Relaxed structures from a DFT study of Nb on Hf's site in a stack of monoclinic HfO2(001) between Ti3AlC(001) electrodes

They can include metastable forms and reference structures, such as a clean host or a free molecule. Learned potentials proposed many of the starting structures, and made any amorphous part.

A periodic cell (Al24C16Hf59NbO120Ti56, net moment 0.4 μB), relaxed in r2SCAN:
276
Lattice="11.465 0 0 0.1213 11.555 0 -0.1703 -0.0264 27.0617" pbc="T T T"
Al 5.264 0.063 0.009
Ti 2.596 6.098 0.036
Al 8.371 8.864 0.017
Al 10.999 0.062 0.059
Al 8.283 3.122 0.222
Al 5.431 5.82 0.218
Al 2.536 8.84 0.166
Ti 1.073 1.616 1.825
Ti 6.863 10.253 1.829
Ti 3.905 1.604 1.853
Ti 1.103 4.463 1.867
Ti 9.721 7.342 1.926
C 8.2 0.138 2.023
C 2.456 0.15 1.962
Ti 6.747 1.557 2.013
C 11.101 3.03 2.029
Ti 3.917 4.435 2.032
Ti 1.071 7.315 2.041
Ti 6.901 7.402 1.987
C 5.424 8.796 1.994
C 11.164 8.802 2.01
Ti 9.707 10.221 1.98
Ti 4.032 10.27 2.006
Ti 9.665 1.571 2.058
C 5.37 3.03 2.086
Ti 9.729 4.516 2.124
C 2.533 5.913 2.102
C 8.273 5.919 2.082
Ti 4.001 7.336 2.133
Ti 1.123 10.266 2.068
Ti 6.818 4.489 2.232
Al 5.324 0.135 4.113
Ti 8.103 0.059 4.099
Ti 2.535 0.25 4.066
Al 11.071 0.158 4.073
Al 2.505 3.028 4.115
Al 8.237 3.017 4.148
Ti 11.222 3.088 4.114
Ti 11.081 8.729 4.112
Al 2.571 8.802 4.111
Al 8.289 8.806 4.121
Ti 5.521 8.888 4.106
Ti 5.269 2.931 4.173
Ti 2.454 5.815 4.175
Al 5.4 5.927 4.178
Al 11.137 5.923 4.164
Ti 8.332 6.023 4.211
Ti 1.135 10.267 6.045
Ti 9.66 1.57 6.08
C 8.197 0.14 6.186
C 2.471 0.15 6.168
Ti 1.108 1.647 6.221
C 11.099 3.043 6.199
Ti 6.832 4.465 6.19
Ti 9.723 4.517 6.242
Ti 3.986 7.37 6.169
C 5.431 8.815 6.19
C 11.155 8.815 6.227
Ti 9.701 10.219 6.165
Ti 4.056 10.31 6.237
Ti 6.719 1.508 6.278
C 5.38 3.021 6.264
Ti 3.906 4.436 6.277
C 2.533 5.928 6.271
Ti 1.071 7.338 6.286
Ti 6.905 7.415 6.315
Ti 3.919 1.574 6.412
Ti 1.086 4.477 6.434
C 8.26 5.929 6.375
Ti 9.703 7.384 6.415
Ti 6.874 10.253 6.385
Al 11.015 0.099 8.016
Al 8.268 2.954 8.037
Al 2.56 8.904 8.038
Al 5.4 5.885 8.122
Al 11.101 5.918 8.25
Ti 2.194 0.004 8.301
Ti 8.338 0.229 8.299
Ti 11.03 2.717 8.308
Al 2.564 3.108 8.281
Ti 5.401 3.209 8.327
Ti 5.383 8.638 8.282
Al 5.293 0.09 8.396
Ti 2.644 6.215 8.384
Al 8.405 8.991 8.405
Ti 11.317 9.056 8.37
Ti 8.292 5.545 8.541
O 10.281 5.914 9.931
O 3.297 3.282 9.979
O 2.319 0.603 10.143
O 5.769 8.278 10.14
O 7.934 0.926 10.167
O 0.187 2.571 10.211
O 11.285 8.651 10.296
O 5.222 11.489 10.324
O 2.53 6.676 10.406
Nb 0.38 0.684 10.463
O 7.584 4.818 10.531
Hf 6.399 6.427 10.909
Hf 1.808 8.515 10.948
Hf 3.923 1.566 10.993
Hf 10.852 4.219 10.964
Hf 7.717 2.817 11.125
Hf 8.811 10.946 11.084
Hf 3.156 4.942 11.304
O 5.744 2.533 11.429
Hf 10.134 7.401 11.375
Hf 5.444 9.781 11.407
O 8.119 7.254 11.618
O 10.422 0.036 11.707
O 1.153 4.717 11.711
O 3.525 9.349 11.666
O 9.603 3.092 12.129
O 5.072 5.366 12.107
O 7.387 10.012 12.233
O 0.546 7.53 12.391
O 1.31 9.984 12.544
O 3.079 0.731 12.581
O 3.482 3.213 12.562
O 10.335 5.588 12.587
O 5.85 7.803 12.643
O 8.16 0.879 12.658
O 9.717 8.712 12.949
O 0.526 1.639 12.982
O 7.352 3.785 13.058
O 2.844 6.041 13.151
O 5.182 10.632 13.278
Hf 10.091 1.2 13.49
Hf 5.369 3.496 13.454
Hf 7.711 8.166 13.505
Hf 3.088 10.434 13.534
Hf 0.831 5.787 13.577
Hf 2.198 2.135 13.926
Hf 9.051 4.499 13.888
Hf 4.538 6.825 13.934
Hf 0.038 9.138 13.92
Hf 6.937 11.476 13.955
O 5.793 1.672 14.223
O 1.296 3.973 14.33
O 8.198 6.348 14.27
O 3.57 8.571 14.309
O 10.605 10.971 14.344
O 10 2.843 14.831
O 5.455 5.117 14.831
O 7.81 9.759 14.89
O 3.089 0.453 15.04
O 0.911 7.424 14.953
O 8.481 0.757 15.215
O 3.916 3.073 15.169
O 10.802 5.385 15.179
O 6.258 7.71 15.206
O 1.657 9.99 15.205
O 8.065 4.225 15.718
O 10.365 8.79 15.71
O 1.121 1.854 15.761
O 3.578 6.533 15.83
O 5.955 11.204 15.845
Hf 4.775 1.382 16.133
Hf 0.241 3.69 16.12
Hf 7.142 6.027 16.13
Hf 9.491 10.631 16.132
Hf 2.589 8.308 16.161
Hf 8.537 2.399 16.519
Hf 3.976 4.679 16.545
Hf 1.644 0.064 16.601
Hf 10.884 7.016 16.561
Hf 6.321 9.343 16.564
O 6.522 2.157 16.883
O 1.968 4.431 16.912
O 4.313 9.094 16.913
O 8.871 6.683 16.967
O 11.218 11.282 16.972
O 10.417 2.672 17.472
O 5.873 5 17.509
O 1.313 7.289 17.549
O 8.221 9.613 17.535
O 3.551 0.363 17.585
O 8.822 0.532 17.791
O 4.251 2.82 17.776
O 11.172 5.147 17.806
O 6.611 7.459 17.811
O 2.058 9.752 17.853
O 1.268 1.089 18.418
O 8.164 3.466 18.354
O 10.513 8.079 18.378
O 5.956 10.296 18.447
O 3.621 5.651 18.451
Hf 10.716 0.806 18.745
Hf 6.162 3.129 18.722
Hf 1.608 5.421 18.765
Hf 8.502 7.758 18.781
Hf 3.954 10.052 18.796
Hf 3.014 1.789 19.191
Hf 9.882 4.154 19.154
Hf 5.348 6.441 19.188
Hf 0.775 8.728 19.207
Hf 7.694 11.058 19.178
O 6.629 1.314 19.526
O 2.006 3.556 19.514
O 4.344 8.202 19.544
O 11.364 10.564 19.629
O 9.058 6.006 19.681
O 10.768 2.479 20.047
O 1.673 7.056 20.147
O 3.901 0.111 20.174
O 6.282 4.754 20.167
O 8.587 9.383 20.168
O 9.26 0.384 20.377
O 4.695 2.72 20.35
O 7.023 7.334 20.419
O 0.141 5.007 20.453
O 2.467 9.621 20.551
O 8.794 3.831 20.957
O 11.148 8.394 21.024
O 6.657 10.79 21.022
O 1.967 1.462 21.09
O 4.372 6.155 21.069
Hf 5.54 0.992 21.335
Hf 1.01 3.287 21.34
Hf 7.925 5.636 21.438
Hf 3.409 7.923 21.436
Hf 10.299 10.268 21.406
Hf 9.245 2.028 21.716
Hf 4.861 4.306 21.793
Hf 0.237 6.62 21.822
Hf 7.109 8.978 21.827
Hf 2.477 11.205 21.925
O 2.809 3.934 22.12
O 7.286 1.627 22.226
O 5.094 8.727 22.212
O 0.518 10.883 22.391
O 11.133 2.275 22.522
O 9.73 5.942 22.524
O 2.107 6.85 22.679
O 4.246 0.024 22.793
O 6.685 4.621 22.844
O 9.067 9.21 22.775
O 9.563 0.214 22.948
O 5.038 2.44 22.892
O 7.425 7.183 22.971
O 0.55 4.716 23.129
O 2.847 9.333 23.301
O 8.863 3.13 23.581
O 11.323 7.744 23.618
O 4.436 5.304 23.67
O 6.785 10.066 23.681
O 1.944 0.703 23.886
Hf 2.49 4.876 23.924
Hf -0.062 0.832 23.969
Hf 6.973 2.541 24.074
Hf 9.308 7.377 24.054
Hf 4.803 9.789 24.11
Hf 3.776 1.587 24.321
Hf 10.324 4.272 24.268
Hf 6.129 6.182 24.428
Hf 8.644 10.668 24.378
Hf 1.612 8.14 24.494
O 5.325 7.981 24.878
O 7.614 0.813 24.963
O 2.652 3.206 25.025
O 8.147 6.003 25.038
O 11.148 2.587 25.06
O 2.241 6.394 25.178
O 5.352 2.394 25.306
O 10.568 11.24 25.326
O 9.057 8.862 25.426
O 4.307 11.462 25.416
Al 2.405 3.055 26.945
Al 10.878 5.836 26.934
Ti 5.166 8.513 26.91
Ti 2.518 11.467 26.932
Ti 7.909 0.397 26.985
Ti 10.868 3.034 26.955
Ti 7.975 5.715 26.99
Ti 11.016 8.755 26.968
Ti 5.445 3.121 27.057

A periodic cell (Al24C16Hf59NbO120Ti56, net moment 2.1 μB), relaxed in r2SCAN:
276
Lattice="11.465 0 0 0.1213 11.555 0 -0.1703 -0.0264 27.0617" pbc="T T T"
Al 5.257 0.044 0.012
Ti 5.611 3.128 -0.001
Ti 2.581 6.079 0.04
Al 8.367 8.847 0.016
Al 10.993 0.041 0.052
Al 8.277 3.103 0.223
Al 5.425 5.802 0.211
Al 2.53 8.82 0.173
Ti 1.061 1.59 1.829
Ti 6.862 10.228 1.833
Ti 3.893 1.587 1.857
Ti 1.1 4.433 1.882
Ti 9.708 7.326 1.934
C 2.449 0.129 1.959
C 8.194 0.117 2.024
Ti 6.739 1.533 2.014
Ti 9.656 1.552 2.048
C 11.096 3.006 2.047
Ti 3.913 4.418 2.031
Ti 1.057 7.287 2.048
Ti 6.89 7.375 1.987
C 5.417 8.774 1.99
C 11.156 8.781 2.016
Ti 9.706 10.206 1.976
Ti 4.028 10.251 2.009
C 5.362 3.009 2.09
Ti 9.725 4.493 2.128
C 2.525 5.89 2.109
C 8.268 5.895 2.08
Ti 3.99 7.316 2.127
Ti 1.118 10.242 2.068
Ti 6.815 4.462 2.23
Ti 8.109 0.037 4.1
Al 5.322 0.116 4.112
Al 11.059 0.136 4.084
Ti 2.513 0.227 4.064
Al 2.493 3.002 4.131
Ti 11.21 3.05 4.143
Ti 11.071 8.703 4.116
Al 2.557 8.775 4.111
Al 8.283 8.779 4.121
Ti 5.513 8.86 4.099
Ti 5.27 2.92 4.176
Al 8.24 2.985 4.161
Ti 2.445 5.785 4.184
Al 5.389 5.902 4.177
Al 11.128 5.889 4.176
Ti 8.323 5.987 4.213
Ti 1.119 10.232 6.047
Ti 9.657 1.535 6.145
C 2.459 0.12 6.16
C 8.195 0.108 6.183
C 11.086 3.002 6.243
Ti 6.826 4.436 6.195
Ti 3.967 7.347 6.167
C 5.419 8.785 6.18
C 11.144 8.778 6.224
Ti 9.701 10.192 6.17
Ti 4.05 10.282 6.199
Ti 6.716 1.481 6.283
Ti 1.075 1.593 6.272
C 5.375 2.993 6.278
Ti 3.914 4.423 6.286
Ti 9.72 4.489 6.271
C 2.525 5.898 6.295
Ti 1.048 7.289 6.294
Ti 6.877 7.371 6.297
Ti 3.901 1.56 6.378
C 8.25 5.899 6.38
Ti 9.684 7.356 6.422
Ti 6.871 10.213 6.358
Ti 1.094 4.429 6.463
Al 2.545 8.896 8.029
Al 11.031 0.038 8.09
Al 8.254 2.917 8.065
Al 5.385 5.875 8.131
Ti 2.259 0.011 8.268
Al 5.286 0.078 8.343
Ti 8.266 0.169 8.291
Al 2.569 3.051 8.316
Al 11.085 5.865 8.269
Ti 5.362 8.624 8.263
Ti 11.291 8.955 8.35
Ti 11.088 2.753 8.387
Ti 5.328 3.203 8.358
Ti 2.628 6.186 8.447
Al 8.379 8.948 8.397
Ti 8.247 5.501 8.543
O 3.604 3.256 9.897
O 2.458 0.847 9.951
O 10.359 5.842 9.975
O 8.033 0.953 10.138
O 5.744 8.295 10.132
O 0.22 2.379 10.279
O 11.242 8.633 10.286
O 5.247 11.501 10.292
O 7.592 4.85 10.53
O 2.546 6.769 10.461
Hf 6.41 6.455 10.889
Hf 1.789 8.605 10.897
Hf 4.022 1.587 11.021
Hf 10.961 4.103 10.97
Hf 7.763 2.852 11.108
Hf 8.848 10.959 11.092
Nb 0.882 0.602 11.201
Hf 3.199 4.979 11.204
Hf 10.154 7.347 11.371
Hf 5.44 9.801 11.38
O 5.818 2.525 11.479
O 8.134 7.278 11.614
O 10.409 0.138 11.71
O 1.241 4.681 11.707
O 3.502 9.415 11.676
O 5.096 5.386 12.085
O 9.619 3.101 12.159
O 7.368 10.054 12.232
O 2.767 0.726 12.415
O 0.57 7.599 12.406
O 3.533 3.174 12.538
O 1.247 10.141 12.512
O 8.107 0.92 12.639
O 10.411 5.58 12.595
O 5.852 7.856 12.639
O 9.719 8.737 12.924
O 0.489 1.631 13.069
O 7.385 3.848 13.058
O 2.878 6.059 13.133
O 5.121 10.815 13.184
Hf 5.411 3.549 13.438
Hf 9.987 1.232 13.505
Hf 7.726 8.199 13.492
Hf 3.082 10.456 13.531
Hf 0.88 5.829 13.555
Hf 2.223 2.213 13.948
Hf 9.087 4.543 13.888
Hf 4.547 6.855 13.917
Hf 0.016 9.168 13.908
Hf 6.911 11.513 13.936
O 5.806 1.731 14.237
O 1.294 4 14.324
O 8.226 6.391 14.266
O 3.582 8.62 14.293
O 10.572 10.995 14.329
O 10.009 2.878 14.846
O 5.469 5.16 14.825
O 0.923 7.463 14.949
O 7.802 9.806 14.873
O 3.109 0.514 14.962
O 8.479 0.803 15.193
O 3.909 3.119 15.162
O 10.826 5.421 15.183
O 6.272 7.745 15.198
O 1.666 10.032 15.183
O 8.078 4.264 15.718
O 10.366 8.821 15.692
O 1.165 1.91 15.782
O 3.583 6.573 15.814
O 5.923 11.224 15.809
Hf 4.786 1.428 16.126
Hf 0.242 3.733 16.132
Hf 7.152 6.063 16.125
Hf 9.489 10.664 16.122
Hf 2.587 8.341 16.156
Hf 8.543 2.442 16.523
Hf 3.984 4.724 16.544
Hf 1.646 0.104 16.583
Hf 10.893 7.047 16.557
Hf 6.325 9.373 16.557
O 6.53 2.178 16.883
O 1.975 4.478 16.903
O 4.317 9.116 16.905
O 11.224 11.322 16.949
O 8.881 6.716 16.961
O 3.548 0.396 17.549
O 10.425 2.705 17.474
O 5.881 5.032 17.503
O 1.322 7.32 17.544
O 8.224 9.643 17.521
O 8.827 0.559 17.776
O 4.258 2.853 17.769
O 11.179 5.178 17.806
O 6.618 7.492 17.806
O 2.061 9.783 17.837
O 1.272 1.102 18.413
O 8.169 3.494 18.351
O 3.628 5.685 18.444
O 10.519 8.111 18.369
O 5.957 10.338 18.426
Hf 10.72 0.829 18.742
Hf 6.164 3.157 18.724
Hf 1.615 5.449 18.767
Hf 8.51 7.783 18.778
Hf 3.956 10.075 18.786
Hf 3.016 1.815 19.181
Hf 9.888 4.18 19.159
Hf 5.357 6.47 19.188
Hf 0.781 8.755 19.205
Hf 7.697 11.085 19.174
O 6.637 1.342 19.524
O 2.007 3.579 19.503
O 4.352 8.233 19.54
O 11.361 10.587 19.616
O 9.061 6.031 19.674
O 10.773 2.498 20.043
O 1.678 7.08 20.142
O 3.906 0.137 20.151
O 6.283 4.776 20.16
O 8.588 9.407 20.158
O 4.696 2.741 20.344
O 9.26 0.407 20.368
O 7.027 7.355 20.415
O 0.146 5.027 20.45
O 2.469 9.644 20.54
O 8.797 3.851 20.952
O 11.154 8.415 21.017
O 6.655 10.808 21.011
O 1.972 1.483 21.078
O 4.375 6.178 21.063
Hf 5.54 1.012 21.333
Hf 1.01 3.306 21.339
Hf 7.927 5.658 21.438
Hf 3.408 7.945 21.436
Hf 10.297 10.287 21.401
Hf 9.244 2.047 21.718
Hf 4.861 4.326 21.791
Hf 0.239 6.64 21.823
Hf 7.111 8.998 21.828
Hf 2.475 11.227 21.92
O 2.808 3.954 22.112
O 7.286 1.643 22.223
O 5.097 8.741 22.207
O 0.518 10.901 22.377
O 11.136 2.288 22.517
O 9.734 5.963 22.508
O 2.11 6.863 22.675
O 4.247 0.037 22.782
O 6.686 4.64 22.834
O 9.071 9.225 22.767
O 9.564 0.23 22.942
O 5.035 2.457 22.889
O 7.429 7.198 22.969
O 0.548 4.729 23.13
O 2.848 9.343 23.292
O 8.862 3.145 23.577
O 11.326 7.761 23.617
O 4.436 5.313 23.667
O 6.785 10.078 23.675
O 1.942 0.713 23.87
Hf 2.489 4.881 23.925
Hf -0.064 0.845 23.968
Hf 6.975 2.545 24.082
Hf 9.312 7.378 24.056
Hf 4.804 9.795 24.109
Hf 3.775 1.591 24.32
Hf 10.322 4.287 24.276
Hf 6.132 6.186 24.427
Hf 8.65 10.674 24.377
Hf 1.617 8.147 24.496
O 5.325 7.986 24.872
O 7.618 0.817 24.958
O 2.649 3.209 25.02
O 8.154 5.994 25.029
O 11.139 2.592 25.061
O 2.241 6.397 25.178
O 5.351 2.384 25.305
O 10.572 11.236 25.312
O 9.046 8.861 25.421
O 4.296 11.461 25.412
Al 2.398 3.04 26.948
Al 10.874 5.819 26.949
Ti 5.157 8.499 26.908
Ti 2.514 11.443 26.929
Ti 7.899 0.379 26.986
Ti 10.863 3.024 26.962
Ti 7.972 5.694 26.985
Ti 11.018 8.728 26.975

A periodic cell (Al24C16Hf59NbO120Ti56, net moment 0.9 μB), relaxed in r2SCAN:
276
Lattice="11.465 0 0 0.1213 11.555 0 -0.1703 -0.0264 27.0617" pbc="T T T"
Al 5.259 0.041 0.017
Ti 5.612 3.124 0.005
Ti 2.583 6.075 0.046
Al 8.369 8.843 0.021
Al 10.995 0.036 0.057
Al 8.279 3.1 0.228
Al 5.427 5.798 0.216
Al 2.532 8.815 0.178
Ti 1.062 1.585 1.834
Ti 6.864 10.224 1.839
Ti 3.894 1.585 1.862
Ti 1.103 4.428 1.887
Ti 9.709 7.323 1.939
C 2.451 0.126 1.964
C 8.195 0.114 2.028
Ti 6.74 1.529 2.018
Ti 3.916 4.415 2.038
Ti 6.892 7.371 1.993
C 5.42 8.771 1.994
C 11.158 8.777 2.021
Ti 4.031 10.249 2.013
Ti 9.708 10.203 1.982
Ti 9.658 1.549 2.054
C 5.364 3.005 2.096
C 11.098 3.002 2.053
Ti 9.728 4.49 2.134
C 2.527 5.887 2.115
C 8.27 5.892 2.085
Ti 1.058 7.282 2.053
Ti 3.991 7.314 2.133
Ti 1.121 10.237 2.073
Ti 6.817 4.458 2.236
Ti 8.111 0.035 4.105
Al 5.324 0.114 4.117
Al 11.062 0.133 4.089
Ti 2.516 0.223 4.07
Al 2.496 2.998 4.137
Ti 11.212 3.047 4.149
Ti 11.073 8.7 4.12
Al 2.559 8.772 4.115
Al 8.284 8.777 4.126
Ti 5.515 8.858 4.104
Ti 5.273 2.916 4.183
Al 8.242 2.982 4.167
Ti 2.447 5.781 4.191
Al 5.392 5.899 4.183
Al 11.131 5.886 4.181
Ti 8.326 5.984 4.219
Ti 9.659 1.532 6.147
Ti 1.122 10.229 6.052
C 2.461 0.118 6.166
C 8.197 0.106 6.188
Ti 6.831 4.432 6.201
Ti 3.968 7.347 6.169
C 5.421 8.783 6.185
C 11.147 8.774 6.227
Ti 9.705 10.191 6.174
Ti 4.054 10.281 6.205
Ti 6.718 1.479 6.291
Ti 1.073 1.587 6.276
C 5.378 2.991 6.289
C 11.089 3.001 6.251
Ti 3.918 4.422 6.291
Ti 9.724 4.488 6.274
C 2.528 5.894 6.303
Ti 1.049 7.284 6.3
Ti 6.879 7.369 6.302
Ti 3.903 1.559 6.384
C 8.253 5.897 6.387
Ti 9.685 7.355 6.426
Ti 6.874 10.21 6.366
Ti 1.1 4.423 6.472
Al 2.548 8.895 8.033
Al 11.033 0.03 8.095
Al 8.262 2.918 8.068
Al 5.388 5.874 8.133
Ti 2.258 0.011 8.276
Al 5.286 0.074 8.35
Ti 8.266 0.17 8.297
Al 2.57 3.043 8.329
Al 11.087 5.862 8.273
Ti 5.364 8.623 8.268
Ti 11.092 2.734 8.392
Ti 5.324 3.206 8.37
Al 8.383 8.946 8.405
Ti 11.294 8.949 8.352
Ti 2.629 6.191 8.454
Ti 8.26 5.504 8.552
O 2.455 0.887 9.937
O 3.624 3.262 9.896
O 10.337 5.839 9.97
O 8.029 0.942 10.145
O 5.744 8.287 10.137
O 0.217 2.386 10.296
O 11.242 8.621 10.285
O 5.24 11.492 10.298
O 7.585 4.832 10.533
O 2.545 6.767 10.465
Hf 6.411 6.446 10.893
Hf 1.786 8.607 10.901
Hf 4.022 1.582 11.022
Hf 10.956 4.101 10.969
Hf 7.766 2.84 11.12
Hf 8.845 10.948 11.099
Nb 0.881 0.577 11.196
Hf 3.196 4.977 11.207
Hf 10.152 7.341 11.376
Hf 5.438 9.791 11.387
O 5.819 2.519 11.481
O 8.133 7.263 11.622
O 10.402 0.132 11.713
O 1.237 4.685 11.706
O 3.502 9.402 11.687
O 5.095 5.377 12.087
O 9.621 3.097 12.167
O 7.366 10.046 12.238
O 2.773 0.711 12.412
O 0.568 7.596 12.412
O 3.53 3.167 12.538
O 1.243 10.137 12.518
O 8.105 0.914 12.645
O 10.409 5.577 12.598
O 5.851 7.848 12.644
O 9.717 8.734 12.924
O 0.492 1.611 13.072
O 7.384 3.837 13.065
O 2.878 6.052 13.138
O 5.121 10.803 13.193
Hf 5.408 3.543 13.441
Hf 9.989 1.224 13.507
Hf 7.724 8.192 13.498
Hf 3.082 10.449 13.536
Hf 0.879 5.822 13.557
Hf 2.221 2.202 13.945
Hf 9.088 4.536 13.893
Hf 4.545 6.848 13.922
Hf 0.015 9.16 13.913
Hf 6.911 11.506 13.941
O 5.802 1.723 14.239
O 1.291 3.99 14.323
O 8.225 6.383 14.272
O 3.581 8.612 14.3
O 10.57 10.987 14.334
O 5.469 5.153 14.829
O 10.009 2.87 14.851
O 7.802 9.798 14.879
O 3.108 0.507 14.964
O 0.922 7.456 14.954
O 8.477 0.796 15.198
O 3.908 3.113 15.163
O 10.826 5.414 15.186
O 6.272 7.738 15.203
O 1.665 10.025 15.188
O 8.079 4.257 15.723
O 10.363 8.813 15.695
O 1.166 1.903 15.784
O 3.582 6.566 15.819
O 5.923 11.218 15.815
Hf 4.784 1.422 16.128
Hf 0.242 3.724 16.134
Hf 7.152 6.056 16.129
Hf 9.488 10.658 16.126
Hf 2.587 8.334 16.16
Hf 8.543 2.435 16.526
Hf 3.983 4.717 16.547
Hf 1.645 0.097 16.586
Hf 10.893 7.04 16.56
Hf 6.324 9.367 16.562
O 6.528 2.172 16.886
O 1.974 4.471 16.905
O 4.316 9.109 16.91
O 8.881 6.709 16.966
O 11.223 11.315 16.953
O 10.425 2.698 17.478
O 5.88 5.025 17.507
O 1.321 7.313 17.549
O 8.223 9.636 17.527
O 3.547 0.389 17.552
O 8.827 0.553 17.781
O 4.256 2.847 17.772
O 11.178 5.171 17.81
O 6.617 7.485 17.811
O 2.06 9.776 17.842
O 1.271 1.096 18.417
O 8.168 3.487 18.355
O 3.628 5.678 18.448
O 10.519 8.105 18.373
O 5.956 10.331 18.431
Hf 10.719 0.823 18.746
Hf 6.164 3.15 18.728
Hf 1.614 5.442 18.77
Hf 8.509 7.777 18.783
Hf 3.955 10.069 18.79
Hf 3.015 1.808 19.185
Hf 9.888 4.173 19.162
Hf 5.356 6.463 19.192
Hf 0.78 8.749 19.209
Hf 7.696 11.079 19.178
O 6.636 1.336 19.528
O 2.006 3.573 19.507
O 4.352 8.226 19.545
O 11.361 10.58 19.621
O 9.06 6.024 19.679
O 10.772 2.492 20.047
O 1.678 7.073 20.146
O 3.905 0.131 20.155
O 6.283 4.77 20.164
O 8.588 9.401 20.163
O 4.695 2.735 20.348
O 9.26 0.401 20.373
O 7.027 7.349 20.419
O 0.145 5.021 20.455
O 2.469 9.638 20.545
O 8.797 3.845 20.956
O 11.153 8.409 21.021
O 6.655 10.802 21.015
O 1.972 1.478 21.082
O 4.374 6.172 21.067
Hf 5.54 1.006 21.337
Hf 1.01 3.3 21.343
Hf 7.926 5.652 21.442
Hf 3.408 7.939 21.44
Hf 10.297 10.281 21.406
Hf 9.245 2.042 21.722
Hf 4.861 4.32 21.795
Hf 0.238 6.634 21.828
Hf 7.11 8.992 21.833
Hf 2.475 11.221 21.924
O 2.808 3.949 22.116
O 7.286 1.637 22.227
O 5.097 8.735 22.212
O 0.518 10.895 22.382
O 11.136 2.283 22.522
O 9.733 5.958 22.513
O 2.11 6.858 22.68
O 4.247 0.031 22.787
O 6.686 4.634 22.838
O 9.071 9.22 22.772
O 9.564 0.225 22.947
O 5.035 2.451 22.893
O 7.429 7.192 22.974
O 0.547 4.724 23.136
O 2.848 9.338 23.297
O 8.862 3.14 23.581
O 11.326 7.755 23.622
O 4.436 5.307 23.671
O 6.785 10.073 23.68
O 1.942 0.709 23.874
Hf 2.489 4.876 23.929
Hf -0.064 0.841 23.973
Hf 6.975 2.54 24.085
Hf 9.312 7.374 24.06
Hf 4.804 9.79 24.114
Hf 3.775 1.587 24.324
Hf 10.321 4.283 24.283
Hf 6.132 6.18 24.432
Hf 8.649 10.669 24.381
Hf 1.618 8.142 24.501
O 5.328 7.981 24.877
O 7.618 0.812 24.963
O 2.649 3.204 25.026
O 8.155 5.989 25.033
O 11.139 2.587 25.066
O 2.242 6.391 25.183
O 5.352 2.382 25.309
O 10.572 11.231 25.317
O 9.046 8.856 25.425
O 4.297 11.457 25.417
Ti 5.158 8.496 26.912
Ti 2.516 11.44 26.934
Ti 7.9 0.375 26.991
Al 2.399 3.036 26.953
Ti 10.864 3.02 26.967
Ti 7.975 5.691 26.99
Al 10.876 5.814 26.955
Ti 11.019 8.723 26.98
